Relaxed surfaces of In4Se3S2 (C2/m)

Miller indices refer to the conventional cell with roughly a = 13.6 Å, b = 4.0 Å, c = 10.0 Å, beta = 121.3°. A slab's termination, or an adsorbate's site, needn't be the most stable one. Unless it was free, the lattice is the bulk crystal's, which may come from another functional.

A (100) slab (12 In, 6 S and 9 Se atoms), relaxed in r2SCAN+rVV10:
27
Lattice="3.9277 0 0 0 9.7766 0 0 0 30.4203" pbc="T T F"
In 0 9.716 6.494
Se 0 6.602 7.068
In 1.964 7.257 8.543
S 1.964 9.739 8.533
Se 0 3.076 9.639
In 1.964 1.517 10.567
S 1.964 6.215 10.846
In 0 4.687 11.732
Se 0 9.548 11.853
In 1.964 7.778 12.892
Se 1.964 3.009 13.049
S 0 6.324 13.882
In 0 1.39 14.113
Se 1.964 9.374 15.21
In 0 7.581 16.307
S 0 2.648 16.538
Se 1.964 5.963 17.371
In 1.964 1.194 17.528
Se 0 9.201 18.567
In 0 4.285 18.689
S 1.964 2.757 19.575
In 1.964 7.454 19.853
Se 0 5.896 20.781
In 1.964 1.715 21.877
S 1.964 9.009 21.887
Se 0 2.369 23.352
In 0 9.032 23.927

A (100) slab (24 In, 12 S and 18 Se atoms), relaxed in r2SCAN+rVV10:
54
Lattice="3.9277 0 0 0 19.5533 0 0 0 31.4528" pbc="T T F"
Se 0 19.432 7.302
In 1.964 8.031 8.014
S 1.964 3.123 8.405
S 1.964 12.729 8.544
In 1.964 18.139 8.543
In 0 1.754 9.24
Se 0 6.335 9.442
Se 0 16.257 9.454
In 0 11.548 9.711
In 1.964 4.608 10.469
Se 1.964 9.655 10.54
In 1.964 14.448 10.48
Se 1.964 0.043 10.825
S 0 3.273 11.572
In 0 8.045 11.662
S 0 13.191 11.698
In 0 17.914 11.775
Se 1.964 6.36 12.855
Se 1.964 16.191 12.944
In 0 4.595 13.911
S 0 9.441 14.144
In 0 14.479 14.1
S 0 19.241 14.155
Se 1.964 2.989 15.028
In 1.964 8.105 15.206
Se 1.964 12.856 15.183
In 1.964 17.875 15.199
In 0 11.046 16.247
In 0 1.275 16.254
Se 0 6.295 16.269
Se 0 16.162 16.424
S 1.964 9.709 17.309
S 1.964 19.463 17.298
In 1.964 4.672 17.353
In 1.964 14.556 17.542
Se 0 2.96 18.509
Se 0 12.791 18.597
In 1.964 1.237 19.678
S 1.964 5.96 19.755
In 1.964 11.106 19.79
S 1.964 15.878 19.881
Se 0 19.108 20.627
Se 0 9.496 20.912
In 0 4.702 20.973
In 0 14.543 20.984
In 1.964 7.603 21.741
Se 1.964 2.893 21.999
Se 1.964 12.815 22.011
In 1.964 17.396 22.213
In 0 1.011 22.909
S 0 6.422 22.909
S 0 16.028 23.048
In 0 11.12 23.439
Se 1.964 19.272 24.151

A (20-3) slab (32 In, 16 S and 24 Se atoms), relaxed in r2SCAN+rVV10:
72
Lattice="7.8554 0 0 1.9639 17.1175 0 0 0 27.234" pbc="T T F"
In 7.72 13.848 6.94
In 4.041 13.858 6.93
In 5.885 10.405 7.378
Se 3.968 2.196 8.618
Se 7.798 2.181 8.615
S 1.961 12.882 8.613
Se 1.952 5.594 8.749
S 5.871 12.809 8.716
Se 5.88 5.862 8.897
Se 3.833 9.111 9.005
Se 7.944 9.116 9.015
S 3.912 16.003 8.965
S 7.853 15.961 8.965
In 1.967 10.768 9.808
In 1.958 1.245 10.005
In 7.799 4.438 10.029
In 3.96 4.452 10.039
In 5.879 1.169 10.115
In 5.873 14.84 10.184
In 1.964 14.874 10.22
In 1.948 7.536 10.46
In 5.88 7.986 10.582
Se 1.954 3.317 11.845
Se 5.883 3.303 11.912
S 3.913 6.958 12.024
S 7.842 6.954 12.029
Se 3.892 13.649 12.008
Se 7.87 13.609 11.979
Se 5.889 17.044 11.968
Se 9.798 17.078 11.994
S 5.887 10.152 12.239
S 1.959 10.31 12.308
In 3.961 9.009 13.561
In 7.807 9.002 13.555
In 5.876 12.491 13.563
In 7.839 15.886 13.565
In 3.875 2.34 13.665
In 7.884 2.346 13.674
In 1.96 12.58 13.663
In 3.923 15.975 13.664
S 5.877 1.039 14.919
S 1.95 1.197 14.988
S 3.92 4.392 15.201
S 7.846 4.394 15.201
Se 7.857 11.388 15.233
Se 5.907 14.816 15.219
Se 1.929 14.858 15.248
Se 1.953 8.045 15.316
Se 3.911 11.422 15.259
Se 5.881 8.033 15.383
In 1.956 3.362 16.645
In 5.883 3.814 16.767
In 3.928 13.626 17.043
In 7.837 13.592 17.008
In 1.957 10.18 17.112
In 3.875 6.898 17.19
In 7.892 6.91 17.198
In 5.878 10.102 17.224
In 5.869 0.579 17.419
Se 4.007 2.241 18.221
Se 7.751 2.229 18.212
Se 1.954 5.486 18.33
S 1.948 12.506 18.263
S 5.889 12.462 18.262
Se 5.883 5.754 18.479
S 3.936 15.657 18.511
Se 3.868 9.154 18.611
Se 7.895 9.166 18.613
S 7.838 15.584 18.615
In 1.949 0.944 19.847
In 2.084 14.623 20.284
In 5.762 14.604 20.301

A (201) slab (12 In, 6 S and 9 Se atoms), relaxed in r2SCAN+rVV10:
27
Lattice="3.9277 0 0 1.9639 14.352 0 0 0 25.1159" pbc="T T F"
S 1.964 11.063 7.14
Se 1.964 7.445 7.607
In 3.928 9.493 7.725
In 3.928 5.726 8.441
Se 1.964 3.608 8.567
In 3.928 1.656 9.142
Se 3.928 13.978 9.28
In 1.964 11.924 9.56
S 3.928 10.319 10.2
S 3.928 5.863 11.094
In 1.964 4.187 11.399
Se 3.928 2.174 11.891
In 1.964 0.191 12.192
Se 1.964 12.562 12.558
In 3.928 10.581 12.924
Se 1.964 8.597 13.225
In 3.928 6.585 13.717
S 1.964 4.909 14.022
S 1.964 0.453 14.916
In 1.964 13.199 15.556
Se 3.928 11.145 15.835
In 1.964 9.116 15.974
Se 3.928 7.164 16.549
In 1.964 5.046 16.675
In 1.964 1.278 17.391
Se 3.928 3.327 17.509
S 1.964 14.06 17.976

A (20-1) slab (8 In, 4 S and 6 Se atoms), relaxed in r2SCAN+rVV10 with the first 7 atoms held:
18
Lattice="3.9277 0 0 1.9639 8.5609 0 0 0 26.4563" pbc="T T F"
Se 3.928 3.574 10.885
Se 1.964 0.239 12.159
In 1.964 3.062 12.772
S 1.964 5.673 13.684
In 1.964 8.266 14.181
Se 3.928 2.541 14.779
In 3.928 5.378 15.377
S 3.928 4.843 7.19
Se 1.964 1.082 8.301
In 3.928 6.99 8.422
In 1.964 4.072 8.763
S 1.964 6.654 9.939
In 3.928 0.886 10.238
S 3.928 8.003 15.837
In 1.964 2.054 16.945
Se 1.964 4.815 17.259
Se 3.928 1.542 18.579
In 3.928 4.282 19.496
